Relaxed structures from a DFT study of the Frank partial of vacancy type in InP (F-43m)

They can include metastable forms and reference structures, such as a clean host or a free molecule. Learned potentials proposed many of the starting structures, and made any amorphous part.

A clean dipole's atoms and cell (154 In and 154 P atoms), relaxed in r2SCAN:
308
Lattice="22.9989 -21.755 -2.2322 20.6384 21.755 1.9248 0 0 8.3535" pbc="T T T"
P 34.52 -7.709 -0.282
In 36.841 -6.552 -0.295
P 36.88 -3.957 -0.328
In 32.114 -3.526 -0.337
In 39.283 -2.993 -0.329
P 19.941 -18.734 -0.16
In 22.408 -17.944 -0.163
In 24.904 -14.566 -0.165
P 24.949 -12.012 -0.155
P 32.212 -11.626 -0.216
In 27.37 -11.104 -0.178
P 27.422 -8.545 -0.165
In 29.797 -7.496 -0.197
P 29.875 -4.917 -0.155
P 22.454 -15.39 -0.15
In 17.512 -14.455 -0.133
P 17.534 -11.883 -0.113
In 20.013 -11.22 -0.135
In 12.738 -10.517 -0.092
P 20.035 -8.686 -0.126
P 12.668 -7.923 -0.077
In 22.479 -7.93 -0.143
In 15.149 -7.373 -0.054
In 7.921 -6.538 -0.051
P 22.482 -5.406 -0.132
In 24.892 -4.586 -0.141
In 17.657 -4.486 -0.08
In 10.399 -3.134 -0.053
P 24.746 -2.081 -0.102
In 20.15 -1.203 -0.05
P 10.304 -0.486 -0.077
P 15.121 -4.795 0.026
P 7.943 -3.946 -0.045
P 17.771 -2 -0.017
In 27.076 -1.186 -0.038
P 3.033 -0.398 -0.035
In 7.917 0.421 -0.002
P 26.933 1.311 0.018
In 29.388 1.779 0.349
In 33.346 0.339 1.574
P 35.758 -0.492 1.671
P 42.991 -0.386 1.746
In 40.562 0.448 1.732
In 33.283 -6.941 1.809
P 33.34 -4.319 1.757
In 35.652 -3.119 1.759
P 33.168 3.087 1.799
In 35.624 3.949 1.775
P 35.686 6.571 1.8
In 30.983 8.015 1.837
P 23.658 -18.757 1.924
In 26.112 -17.93 1.917
P 26.146 -15.37 1.921
In 21.208 -14.575 1.94
In 28.568 -14.465 1.903
P 28.608 -11.893 1.907
In 23.697 -11.229 1.934
In 30.977 -10.85 1.88
P 23.729 -8.688 1.947
P 31.036 -8.256 1.886
In 26.15 -7.813 1.925
P 26.169 -5.276 1.947
In 28.556 -4.304 1.944
In 16.439 -1.08 1.93
P 16.54 1.378 1.896
P 30.917 10.611 1.853
P 23.593 11.306 1.943
In 26.068 11.984 1.921
P 26.082 14.536 1.903
P 18.714 14.576 1.931
In 21.149 15.435 1.921
P 21.199 17.986 1.905
In 23.657 18.791 1.898
P 18.738 -15.32 1.954
P 21.248 -12.028 1.954
P 13.883 -11.54 1.993
In 16.357 -10.937 1.978
P 16.34 -8.377 1.998
In 18.841 -7.854 1.974
P 9.059 -7.554 2.034
In 11.514 -6.904 2.016
P 18.861 -5.344 1.983
In 21.29 -4.599 1.967
P 11.44 -4.292 2.036
In 6.723 -3.036 2.048
P 21.318 -2.086 1.984
In 23.667 -1.237 2.009
In 11.565 0.346 2.016
P 23.539 1.27 2.048
In 18.907 2.142 1.988
P 11.715 3.123 2.01
In 6.783 3.892 2.041
P 18.763 4.638 1.992
P 25.942 4.626 2.028
In 13.835 4.707 1.985
In 21.157 5.478 2.005
P 6.801 6.478 2.041
P 13.884 7.315 1.985
In 9.173 7.517 2.012
P 28.458 7.661 1.963
P 21.141 7.994 1.979
In 16.202 8.486 1.978
In 23.572 8.781 1.975
P 16.265 11.052 1.963
In 11.461 11.443 1.976
In 18.66 12.022 1.954
P 4.257 -3.81 2.06
In 13.916 -3.803 2.145
P 28.382 -1.793 2.057
P 6.675 -0.447 2.069
In 4.267 0.43 2.062
In 25.866 2.131 2.114
P 4.351 3.004 2.056
In 28.419 5.139 2.065
P 13.864 -1.178 2.399
In 30.149 -0.002 2.497
P 32.299 -0.879 3.641
P 36.881 -3.96 3.849
In 32.112 -3.521 3.839
In 39.283 -2.994 3.848
P 39.337 -0.413 3.815
In 36.925 0.456 3.771
P 34.524 -7.721 3.896
In 36.842 -6.556 3.882
P 17.76 -1.988 3.921
P 36.869 3.055 3.856
In 39.33 3.867 3.855
In 32.129 4.313 3.918
P 32.119 6.95 3.913
In 34.564 7.623 3.894
In 29.754 11.615 3.948
P 19.939 -18.736 4.016
In 22.405 -17.943 4.012
P 22.452 -15.39 4.025
In 24.901 -14.565 4.01
In 17.511 -14.448 4.047
P 24.948 -12.012 4.018
P 32.22 -11.646 3.962
In 20.011 -11.22 4.049
In 27.367 -11.103 3.997
P 27.421 -8.544 4.007
In 22.479 -7.929 4.043
In 29.794 -7.492 3.976
P 29.874 -4.914 4.016
In 24.889 -4.588 4.044
In 20.143 -1.206 4.016
P 27.258 11.086 4.008
P 19.914 11.262 4.043
In 15.023 11.823 4.048
In 22.35 12.093 4.031
P 15.078 14.402 4.026
P 22.392 14.635 4.009
In 17.474 15.372 4.018
In 24.855 15.389 3.992
P 17.52 17.936 3.993
In 19.956 18.805 3.992
P 17.529 -11.873 4.071
In 12.73 -10.523 4.086
P 20.034 -8.686 4.067
P 12.665 -7.93 4.102
In 15.161 -7.438 4.089
In 7.923 -6.536 4.127
P 22.477 -5.405 4.064
P 15.164 -4.884 4.12
In 17.68 -4.475 4.061
P 7.939 -3.944 4.14
In 10.396 -3.147 4.137
P 24.745 -2.083 4.118
In 0.599 0.435 4.148
In 7.94 0.422 4.133
P 20.078 1.301 4.051
In 15.437 1.701 4.122
In 22.418 2.149 4.105
P 8.022 3.035 4.12
In 10.419 4.037 4.068
P 15.119 4.205 4.103
P 22.361 4.664 4.093
In 17.468 5.262 4.086
In 24.766 5.453 4.109
P 10.421 6.688 4.085
P 17.476 7.8 4.071
P 24.783 7.964 4.065
In 12.632 8.078 4.056
In 27.265 8.549 4.05
In 19.876 8.723 4.066
P 12.699 10.674 4.058
In 27.075 -1.189 4.163
P 10.343 -0.481 4.172
P 3.027 -0.399 4.152
P 26.938 1.309 4.217
P 29.589 4.236 4.156
P 13.771 -0.29 4.393
In 29.392 1.778 4.541
In 33.349 0.34 5.746
P 35.76 -0.493 5.845
P 33.338 -4.319 5.931
In 35.651 -3.119 5.934
P 42.986 -0.387 5.925
In 40.558 0.447 5.91
In 30.975 -10.847 6.048
In 33.281 -6.94 5.98
P 33.171 3.088 5.975
In 35.626 3.95 5.952
P 35.687 6.572 5.977
In 30.976 8.008 6.014
P 30.91 10.604 6.03
P 23.658 -18.756 6.099
In 26.111 -17.93 6.088
P 26.145 -15.369 6.095
P 18.74 -15.324 6.129
In 21.21 -14.581 6.117
In 28.567 -14.464 6.075
P 21.252 -12.036 6.131
P 28.607 -11.892 6.081
In 23.7 -11.235 6.112
P 23.737 -8.696 6.123
P 31.033 -8.253 6.059
In 26.156 -7.818 6.102
P 26.177 -5.282 6.124
In 21.27 -4.571 6.149
In 28.562 -4.311 6.121
P 14.52 -1.419 6.086
In 17.011 -1.136 6.134
P 28.45 7.653 6.139
P 16.265 11.064 6.14
P 23.6 11.317 6.121
In 18.661 12.025 6.13
In 26.074 11.99 6.098
P 26.084 14.541 6.08
P 18.715 14.578 6.107
In 21.149 15.436 6.098
P 21.199 17.986 6.081
In 23.658 18.79 6.074
P 13.885 -11.539 6.169
In 16.354 -10.917 6.166
P 16.324 -8.351 6.199
In 18.823 -7.826 6.15
P 9.074 -7.54 6.21
In 11.528 -6.877 6.193
P 18.832 -5.306 6.167
P 11.507 -4.254 6.216
In 14.027 -3.938 6.22
P 4.255 -3.808 6.238
In 6.718 -3.028 6.228
P 21.193 -2.055 6.16
P 28.41 -1.798 6.233
In 23.572 -1.233 6.185
P 6.713 -0.437 6.235
In 4.292 0.429 6.233
In 11.654 0.583 6.202
P 16.833 1.326 6.15
P 23.474 1.278 6.218
In 19.122 2.207 6.183
P 4.363 3.004 6.233
P 11.653 3.269 6.175
In 6.801 3.887 6.219
P 25.928 4.618 6.204
P 18.807 4.678 6.17
In 13.788 4.806 6.161
In 28.406 5.131 6.241
In 21.195 5.509 6.184
P 6.809 6.473 6.219
P 13.862 7.384 6.159
In 9.191 7.489 6.192
P 21.157 8.019 6.157
In 16.201 8.502 6.156
In 23.587 8.794 6.153
In 11.467 11.425 6.154
In 25.814 2.122 6.285
In 30.171 -0.007 6.676
P 13.626 -0.278 7.671
P 32.315 -0.884 7.82
In 36.922 0.454 7.949
P 39.336 -0.412 7.993
P 36.869 3.054 8.033
In 39.33 3.864 8.032
In 15.27 1.671 8.068
In 32.13 4.313 8.094
P 32.12 6.951 8.09
In 34.566 7.624 8.07
In 29.762 11.626 8.125
P 15.108 4.195 8.217
In 17.46 5.249 8.249
P 17.472 7.791 8.242
P 24.788 7.968 8.244
In 27.27 8.555 8.228
In 19.871 8.72 8.243
P 12.7 10.671 8.248
P 27.266 11.093 8.185
P 19.912 11.26 8.22
In 15.023 11.823 8.23
In 22.348 12.093 8.209
P 15.078 14.402 8.205
P 22.391 14.635 8.187
In 17.474 15.372 8.195
In 24.855 15.39 8.17
P 17.52 17.936 8.171
In 19.957 18.804 8.169
In 0.602 0.435 8.319
P 20.103 1.303 8.301
In 22.438 2.153 8.331
P 8.021 3.034 8.314
In 10.424 4.025 8.302
P 29.589 4.238 8.329
P 22.366 4.667 8.279
In 24.77 5.457 8.291
P 10.424 6.681 8.291
In 12.633 8.074 8.267

A clean dipole's atoms and cell (154 In and 154 P atoms), relaxed in r2SCAN:
308
Lattice="22.2268 -22.0701 -1.9073 21.0165 22.0701 1.977 0 0 8.3535" pbc="T T T"
In 29.847 -7.89 0.03
P 34.549 -7.738 -0.005
In 36.832 -6.477 0.043
In 31.974 -3.875 -0.002
P 36.879 -3.858 0.033
In 10.689 -3.68 0.033
In 3.487 -3.052 0.039
In 27.382 -1.381 0.034
P 3.68 -0.477 0.04
P 39.458 -0.355 0.047
P 19.956 -19.028 0.138
In 22.426 -18.251 0.128
P 22.528 -15.689 0.116
In 24.976 -14.884 0.088
In 17.715 -14.602 0.131
P 25.031 -12.325 0.09
P 17.741 -12.04 0.138
In 27.455 -11.466 0.053
In 20.198 -11.365 0.121
In 12.962 -10.747 0.135
P 27.486 -8.908 0.064
P 20.211 -8.818 0.134
In 22.643 -8.073 0.103
In 8.181 -6.826 0.081
P 22.626 -5.53 0.111
P 29.854 -5.359 0.066
In 25.032 -4.747 0.077
P 8.218 -4.251 0.059
In 39.331 -2.941 0.052
P 25.012 -2.213 0.083
In 20.36 -1.207 0.142
P 12.954 -8.185 0.166
In 15.428 -7.601 0.197
In 17.907 -4.482 0.18
P 17.949 -1.962 0.234
P 15.436 -5.055 0.294
P 13.186 1.991 0.287
In 13.147 -0.548 0.441
P 12.604 3.659 1.653
In 9.963 7.628 1.835
In 7.647 3.76 1.948
In 14.645 5.282 1.923
P 7.667 6.384 1.941
P 14.615 7.815 1.924
P 10.053 10.238 1.904
In 12.215 11.725 1.918
P 5.179 2.916 2.007
P 19.427 4.717 2.041
P 21.81 8.057 2.031
In 16.97 8.85 1.983
P 17.012 11.409 1.969
P 24.257 11.358 2.033
In 19.426 12.295 1.999
P 26.737 14.595 2.035
P 19.487 14.855 1.984
In 21.932 15.67 2.008
P 22.034 18.232 1.993
In 28.648 -14.847 2.121
P 28.701 -12.258 2.136
In 31.033 -11.113 2.09
P 31.136 -8.529 2.114
In 33.302 -7.03 2.079
P 33.367 -4.396 2.069
P 4.706 -3.938 2.128
In 35.636 -2.995 2.118
P 28.544 -2.207 2.13
P 35.729 -0.32 2.125
In 5.051 0.331 2.099
In 40.75 0.469 2.128
P 24.026 1.212 2.134
In 26.435 1.988 2.122
P 33.74 3.677 2.12
In 36.21 4.228 2.12
P 26.531 4.507 2.093
In 28.997 5.094 2.135
In 21.821 5.515 2.065
P 36.275 6.806 2.1
P 29.024 7.636 2.086
In 31.502 8.204 2.081
In 24.236 8.813 2.055
P 31.498 10.762 2.073
In 26.712 12.036 2.054
P 23.669 -19.101 2.212
In 18.733 -18.155 2.227
P 26.212 -15.723 2.168
P 18.857 -15.572 2.219
In 21.314 -14.83 2.207
P 21.369 -12.269 2.209
P 14.124 -11.72 2.209
In 23.808 -11.496 2.182
In 16.589 -11.099 2.232
P 23.823 -8.946 2.19
In 26.24 -8.137 2.156
In 19.053 -7.921 2.231
P 9.327 -7.78 2.177
In 11.783 -7.137 2.216
P 26.195 -5.602 2.165
In 28.559 -4.718 2.159
In 21.483 -4.643 2.208
P 11.761 -4.533 2.247
In 7.19 -3.202 2.157
P 21.509 -2.107 2.212
In 23.902 -1.317 2.178
P 7.537 -0.597 2.151
P 31.261 0.717 2.16
P 16.908 1.415 2.181
In 19.315 2.189 2.151
P 16.59 -8.548 2.269
P 19.065 -5.387 2.253
In 16.695 -1.075 2.283
In 14.26 -4.068 2.373
P 14.165 -1.52 2.591
In 33.693 1.19 2.837
In 30.867 -1.618 2.95
In 11.192 4.222 3.814
P 11.215 6.903 3.912
P 8.905 2.892 4.049
P 15.938 4.719 4.029
In 13.341 8.435 4.004
P 13.455 11.02 4.01
P 15.84 14.773 4.041
P 18.337 18.259 4.049
P 3.667 -0.48 4.147
In 1.234 0.403 4.145
In 3.914 3.777 4.091
In 18.288 5.589 4.122
P 25.407 7.925 4.147
P 18.227 8.115 4.079
In 20.635 8.935 4.114
P 27.88 11.116 4.146
P 20.652 11.48 4.093
In 15.771 12.186 4.053
In 23.088 12.26 4.116
P 23.145 14.816 4.1
In 25.604 15.558 4.121
In 18.259 15.688 4.065
In 20.802 19.087 4.071
P 20.95 21.657 4.051
In 27.456 -11.47 4.229
P 27.486 -8.911 4.239
In 29.846 -7.892 4.205
P 34.551 -7.74 4.171
In 36.834 -6.479 4.219
P 29.852 -5.361 4.241
In 31.972 -3.877 4.175
P 36.884 -3.86 4.207
In 3.483 -3.055 4.202
In 39.343 -2.958 4.232
In 27.376 -1.386 4.221
P 39.507 -0.375 4.231
In 37.077 0.481 4.221
P 27.564 1.118 4.219
P 20.47 1.322 4.241
In 22.878 2.097 4.221
P 37.29 3.135 4.203
P 30.164 4.168 4.215
P 22.968 4.632 4.159
In 32.658 4.721 4.2
In 25.38 5.39 4.176
P 32.648 7.268 4.18
In 35.137 7.788 4.188
In 27.868 8.565 4.169
In 30.353 11.721 4.162
P 19.961 -19.029 4.314
In 22.432 -18.255 4.304
P 22.531 -15.692 4.292
In 24.982 -14.893 4.264
In 17.716 -14.6 4.308
P 25.033 -12.331 4.265
P 17.742 -12.039 4.321
In 20.198 -11.364 4.302
In 12.962 -10.747 4.282
P 20.211 -8.818 4.319
P 12.953 -8.184 4.272
In 22.643 -8.073 4.284
In 8.19 -6.812 4.265
P 22.625 -5.532 4.297
In 25.031 -4.751 4.258
In 17.905 -4.485 4.335
P 8.245 -4.233 4.267
P 25.009 -2.217 4.273
P 17.925 -1.963 4.329
In 20.343 -1.206 4.279
In 30.041 1.636 4.253
In 15.744 2.233 4.271
In 15.425 -7.601 4.355
P 15.433 -5.052 4.42
In 8.704 0.248 4.361
In 10.716 -3.659 4.465
P 13.22 1.983 4.474
In 13.249 -0.517 4.87
P 10.796 -1.169 5.368
In 33.703 1.179 5.652
P 12.621 3.664 5.816
In 9.961 7.631 6.021
In 7.628 3.784 6.129
In 14.648 5.293 6.098
P 7.657 6.399 6.117
P 14.616 7.823 6.102
P 10.051 10.239 6.082
P 17.012 11.41 6.146
In 12.215 11.723 6.095
P 33.368 -4.401 6.244
P 5.15 2.937 6.183
P 19.433 4.729 6.22
In 21.827 5.521 6.243
P 21.814 8.062 6.208
In 24.24 8.818 6.229
In 16.972 8.852 6.16
P 24.261 11.363 6.208
In 26.717 12.042 6.23
In 19.426 12.297 6.176
P 26.746 14.603 6.216
P 19.484 14.858 6.16
In 21.929 15.67 6.182
P 22.03 18.232 6.163
In 28.647 -14.848 6.308
P 28.7 -12.258 6.316
In 31.032 -11.112 6.269
P 31.134 -8.529 6.291
In 26.244 -8.136 6.332
In 33.302 -7.034 6.254
P 26.201 -5.602 6.342
In 28.564 -4.714 6.336
P 4.655 -3.961 6.302
In 7.114 -3.208 6.327
In 35.636 -3.003 6.291
P 28.562 -2.203 6.306
P 7.221 -0.596 6.302
P 35.739 -0.329 6.322
In 4.86 0.369 6.262
In 40.773 0.466 6.326
P 24.019 1.21 6.314
In 26.429 1.985 6.312
In 19.326 2.204 6.331
P 33.742 3.688 6.287
In 36.212 4.231 6.283
P 26.529 4.505 6.268
In 28.996 5.091 6.285
P 36.276 6.809 6.28
P 29.023 7.634 6.26
In 31.502 8.201 6.275
P 31.498 10.76 6.256
P 23.67 -19.101 6.395
In 18.742 -18.149 6.402
P 26.211 -15.724 6.354
P 18.86 -15.568 6.395
In 21.317 -14.829 6.381
P 21.374 -12.27 6.385
P 14.107 -11.702 6.386
In 23.812 -11.496 6.356
In 16.576 -11.093 6.409
P 23.828 -8.947 6.366
P 16.574 -8.536 6.445
In 19.04 -7.912 6.408
P 9.33 -7.798 6.354
In 11.824 -7.312 6.394
P 19.043 -5.375 6.43
P 11.887 -4.779 6.429
In 21.467 -4.636 6.384
P 21.464 -2.098 6.381
In 23.869 -1.319 6.353
P 31.267 0.734 6.351
P 16.931 1.415 6.362
In 14.332 -4.129 6.549
In 16.889 -1.085 6.469
P 14.442 -1.603 6.801
In 30.892 -1.614 7.116
P 10.785 -1.165 7.627
In 11.198 4.197 7.973
P 11.223 6.893 8.087
P 8.898 2.887 8.197
P 15.928 4.703 8.204
In 13.339 8.437 8.182
P 13.456 11.022 8.188
In 15.772 12.188 8.23
P 15.842 14.777 8.22
In 18.262 15.692 8.246
P 18.346 18.264 8.235
P 20.987 21.664 8.236
In 8.651 0.234 8.28
In 3.915 3.776 8.281
P 22.971 4.633 8.337
In 18.278 5.58 8.3
P 25.401 7.924 8.324
P 18.223 8.107 8.257
In 27.862 8.552 8.345
In 20.631 8.929 8.291
P 27.869 11.103 8.323
P 20.647 11.473 8.269
In 30.336 11.711 8.337
In 23.083 12.25 8.293
P 23.131 14.804 8.275
In 25.586 15.54 8.297
In 20.814 19.093 8.251
In 1.245 0.402 8.362
In 37.018 0.555 8.4
P 27.597 1.121 8.394
P 20.472 1.321 8.42
In 30.08 1.674 8.428
In 22.876 2.099 8.4
In 15.721 2.215 8.441
P 37.291 3.172 8.379
P 30.139 4.194 8.394
In 32.638 4.653 8.379
In 25.384 5.39 8.353
P 32.651 7.223 8.358
In 35.128 7.796 8.365

A clean dipole's atoms and cell (156 In and 156 P atoms), relaxed in r2SCAN:
312
Lattice="22.989 -22.0323 -1.9249 20.6611 22.0323 2.1655 0 0 8.3535" pbc="T T T"
P 26.193 -2.136 0.042
P 12.441 -1.424 0.003
In 14.941 -1.173 0.048
P 21.575 -8.895 0.144
In 23.997 -8.064 0.147
In 16.729 -7.88 0.14
In 9.391 -6.853 0.115
P 23.979 -5.525 0.116
P 16.74 -5.354 0.123
P 31.336 -4.87 0.135
In 26.372 -4.65 0.12
In 19.179 -4.624 0.115
P 9.393 -4.236 0.12
In 4.56 -3.018 0.092
P 19.144 -2.095 0.065
In 21.526 -1.264 0.059
P 4.574 -0.431 0.095
In 2.147 0.423 0.083
P 21.482 -19.037 0.217
In 23.944 -18.206 0.212
P 23.985 -15.639 0.191
P 16.582 -15.519 0.183
In 19.055 -14.789 0.186
In 26.423 -14.762 0.191
P 19.102 -12.225 0.164
P 26.464 -12.19 0.173
In 21.551 -11.445 0.166
In 28.86 -11.205 0.176
In 14.259 -10.932 0.164
P 28.916 -8.626 0.159
P 14.221 -8.362 0.169
In 31.242 -7.446 0.181
In 11.921 -3.938 0.156
P 36.003 -7.637 0.267
P 38.399 -3.948 0.313
In 33.587 -3.49 0.32
P 40.869 -0.435 0.345
In 38.45 0.429 0.387
P 33.778 -0.856 0.526
P 11.551 -0.257 1.572
In 31.608 -0.007 1.654
In 13.236 1.652 1.963
In 27.246 2.122 2.017
P 22.688 -2.151 2.131
P 29.824 -1.787 2.086
In 25.044 -1.278 2.118
P 24.915 1.244 2.076
In 20.411 2.165 2.143
P 13.049 4.167 2.096
P 27.402 4.619 2.107
P 20.284 4.695 2.14
In 29.888 5.11 2.075
In 15.393 5.249 2.13
In 22.673 5.536 2.13
P 8.324 6.624 2.137
P 15.392 7.797 2.143
In 10.558 7.981 2.145
P 10.651 10.565 2.134
P 15.434 -11.923 2.246
In 17.917 -11.316 2.247
P 17.925 -8.774 2.223
P 25.246 -8.841 2.24
In 20.37 -8.038 2.225
P 10.549 -7.882 2.208
In 27.647 -7.899 2.248
P 20.367 -5.501 2.194
P 27.656 -5.349 2.215
In 22.776 -4.685 2.197
In 15.573 -4.517 2.226
In 30.013 -4.295 2.212
P 5.792 -3.913 2.177
In 8.268 -3.134 2.196
P 15.719 -2.029 2.25
In 18.1 -1.224 2.205
P 8.197 -0.493 2.152
P 0.889 -0.417 2.171
In 5.8 0.406 2.209
P 18.078 1.29 2.165
P 5.901 3.015 2.15
In 8.321 3.98 2.158
P 29.947 7.635 2.179
P 22.659 8.07 2.158
In 17.769 8.793 2.155
In 25.086 8.846 2.164
P 17.803 11.348 2.176
P 25.101 11.382 2.199
In 12.939 11.806 2.165
In 27.577 12.021 2.225
In 20.218 12.248 2.188
P 27.572 14.584 2.247
P 20.263 14.806 2.213
In 15.365 15.495 2.204
In 22.706 15.642 2.225
P 22.76 18.203 2.242
In 17.831 19.016 2.239
P 25.191 -19.032 2.305
In 20.23 -18.201 2.305
P 20.289 -15.635 2.278
P 27.66 -15.58 2.283
In 22.744 -14.82 2.279
In 15.443 -14.499 2.267
P 22.786 -12.261 2.258
P 30.102 -11.983 2.271
In 25.218 -11.397 2.261
In 32.388 -10.739 2.287
P 32.485 -8.161 2.276
In 13.043 -7.373 2.262
P 13.027 -4.792 2.319
In 32.483 7.955 2.311
P 32.434 10.549 2.298
In 34.753 -6.879 2.355
P 34.823 -4.27 2.405
In 37.16 -3.113 2.403
In 42.109 0.421 2.424
P 34.687 3.068 2.351
In 37.162 3.902 2.376
P 37.263 -0.494 2.491
In 34.843 0.337 2.589
In 30.803 1.762 3.793
P 14.506 1.346 4.145
P 28.342 1.31 4.104
P 19.262 -2.127 4.244
P 26.171 -2.131 4.217
In 21.614 -1.268 4.238
In 28.489 -1.19 4.164
In 14.38 -1.112 4.196
In 9.476 0.317 4.246
P 21.523 1.263 4.211
In 16.872 2.13 4.208
In 23.856 2.144 4.178
P 9.625 3.083 4.221
In 4.651 3.868 4.227
P 31.073 4.215 4.164
In 11.764 4.647 4.217
P 16.696 4.631 4.224
P 23.846 4.673 4.213
In 19.075 5.521 4.225
In 26.248 5.471 4.201
P 11.818 7.25 4.219
In 7.063 7.451 4.207
P 26.276 7.989 4.249
P 19.036 8.051 4.242
In 14.115 8.479 4.235
In 21.446 8.904 4.247
P 19.098 -12.219 4.341
In 21.548 -11.439 4.343
In 14.26 -10.95 4.33
P 21.567 -8.889 4.321
P 28.919 -8.628 4.341
P 14.237 -8.387 4.321
In 23.992 -8.06 4.323
In 16.746 -7.907 4.317
In 9.377 -6.881 4.292
P 23.972 -5.52 4.293
P 16.768 -5.391 4.294
P 31.339 -4.873 4.314
In 19.199 -4.651 4.287
In 26.366 -4.645 4.295
P 9.327 -4.275 4.294
In 4.564 -3.025 4.266
P 4.539 -0.441 4.283
In 2.123 0.424 4.265
In 28.763 8.545 4.268
P 14.188 11.056 4.251
P 28.757 11.089 4.314
P 21.46 11.446 4.274
In 16.551 12.119 4.265
In 23.899 12.249 4.288
P 16.606 14.692 4.291
P 23.935 14.801 4.313
In 26.403 15.54 4.334
In 19.022 15.618 4.302
P 19.073 18.185 4.326
In 21.52 19.043 4.33
P 21.483 -19.038 4.397
In 23.945 -18.206 4.394
P 23.986 -15.64 4.37
P 16.581 -15.516 4.362
In 19.054 -14.785 4.362
In 26.424 -14.763 4.372
P 26.465 -12.191 4.353
In 28.862 -11.207 4.363
P 36.003 -7.637 4.441
In 31.244 -7.448 4.364
In 11.813 -3.81 4.433
In 33.623 4.273 4.405
P 33.638 6.904 4.412
In 31.266 11.561 4.379
P 38.399 -3.948 4.489
In 33.588 -3.49 4.498
P 40.873 -0.433 4.52
P 38.419 3.026 4.473
In 38.453 0.429 4.564
P 11.794 -1.188 4.662
P 33.779 -0.856 4.702
In 31.607 -0.008 5.822
P 15.704 -2.021 6.191
In 27.25 2.121 6.206
P 22.691 -2.152 6.346
P 29.821 -1.785 6.254
In 25.046 -1.28 6.314
In 18.089 -1.23 6.276
In 5.823 0.409 6.347
P 24.919 1.243 6.269
P 18.055 1.287 6.269
In 20.393 2.161 6.274
P 5.902 3.019 6.31
In 8.317 3.992 6.275
P 13.058 4.168 6.335
P 27.402 4.618 6.286
P 20.281 4.691 6.308
In 29.888 5.11 6.254
In 15.398 5.258 6.32
In 22.67 5.531 6.302
P 8.322 6.631 6.282
P 15.394 7.803 6.327
In 10.557 7.986 6.287
P 22.655 8.066 6.333
In 17.772 8.795 6.332
In 25.082 8.84 6.339
P 10.649 10.57 6.297
In 12.939 11.806 6.337
In 15.443 -14.491 6.447
P 22.785 -12.26 6.432
P 30.11 -12.004 6.45
P 15.43 -11.913 6.43
In 25.215 -11.396 6.436
In 17.915 -11.315 6.43
P 17.925 -8.774 6.415
P 25.245 -8.839 6.413
In 20.37 -8.036 6.411
P 10.547 -7.89 6.386
In 27.643 -7.895 6.421
In 13.056 -7.44 6.407
P 20.363 -5.499 6.389
P 27.654 -5.346 6.387
P 13.068 -4.885 6.416
In 22.774 -4.686 6.381
In 15.593 -4.508 6.367
In 30.011 -4.292 6.386
P 5.79 -3.91 6.362
In 8.266 -3.144 6.387
P 8.236 -0.487 6.405
P 0.884 -0.418 6.357
In 13.398 1.67 6.372
P 29.945 7.635 6.356
P 17.804 11.35 6.353
P 25.093 11.375 6.375
In 27.569 12.009 6.401
In 20.22 12.249 6.364
P 27.556 14.569 6.424
P 20.264 14.805 6.389
In 15.365 15.495 6.381
In 22.706 15.641 6.401
P 22.762 18.201 6.418
In 17.831 19.017 6.416
P 25.204 -19.032 6.481
In 20.228 -18.201 6.481
P 20.287 -15.635 6.453
P 27.669 -15.585 6.461
In 22.741 -14.82 6.454
In 32.395 -10.758 6.466
P 32.49 -8.174 6.455
In 34.754 -6.883 6.532
P 34.687 3.069 6.527
In 32.481 7.954 6.487
P 32.432 10.547 6.476
P 34.823 -4.273 6.582
In 37.16 -3.114 6.58
In 42.106 0.42 6.605
In 37.162 3.905 6.553
P 37.262 -0.494 6.667
P 11.701 -0.297 6.654
In 34.841 0.337 6.766
In 30.82 1.762 7.966
In 28.505 -1.189 8.342
P 28.36 1.31 8.283
P 31.077 4.217 8.341
In 9.571 0.565 8.433
P 14.799 1.293 8.397
P 21.465 1.271 8.382
In 23.813 2.134 8.351
In 17.083 2.195 8.4
P 9.56 3.238 8.386
In 4.669 3.863 8.406
In 11.716 4.747 8.392
P 16.739 4.67 8.402
P 23.834 4.665 8.389
In 26.237 5.464 8.377
In 19.111 5.553 8.403
P 11.794 7.32 8.391
In 7.083 7.421 8.387
P 26.269 7.983 8.426
P 19.05 8.076 8.42
In 14.114 8.495 8.412
In 28.757 8.539 8.445
In 21.46 8.916 8.425
P 14.187 11.067 8.428
In 16.552 12.121 8.442
P 28.75 11.082 8.491
P 21.466 11.456 8.452
In 23.905 12.254 8.466
P 16.607 14.694 8.468
P 23.937 14.805 8.49
In 26.405 15.543 8.512
In 19.023 15.618 8.478
P 19.073 18.185 8.502
In 21.521 19.042 8.506
P 38.417 3.025 8.649
In 33.627 4.276 8.582
P 33.64 6.906 8.588
In 31.257 11.554 8.557

The stacking fault alone (6 In and 6 P atoms), relaxed in r2SCAN:
12
Lattice="3.6172 0 2.0884 -1.2057 20.4799 2.0884 0 0 4.1768" pbc="T T T"
In 1.808 7.255 2.088
In -0.603 14.075 2.088
P -0.603 16.633 2.088
In 0.603 0.43 4.177
P 0.603 2.994 4.177
In 3.014 3.845 4.177
P 3.014 6.403 4.177
In 0.603 10.665 4.177
P 0.603 13.223 4.177
P 1.808 9.813 6.265
In 1.808 17.489 6.265
P 1.808 20.054 6.265
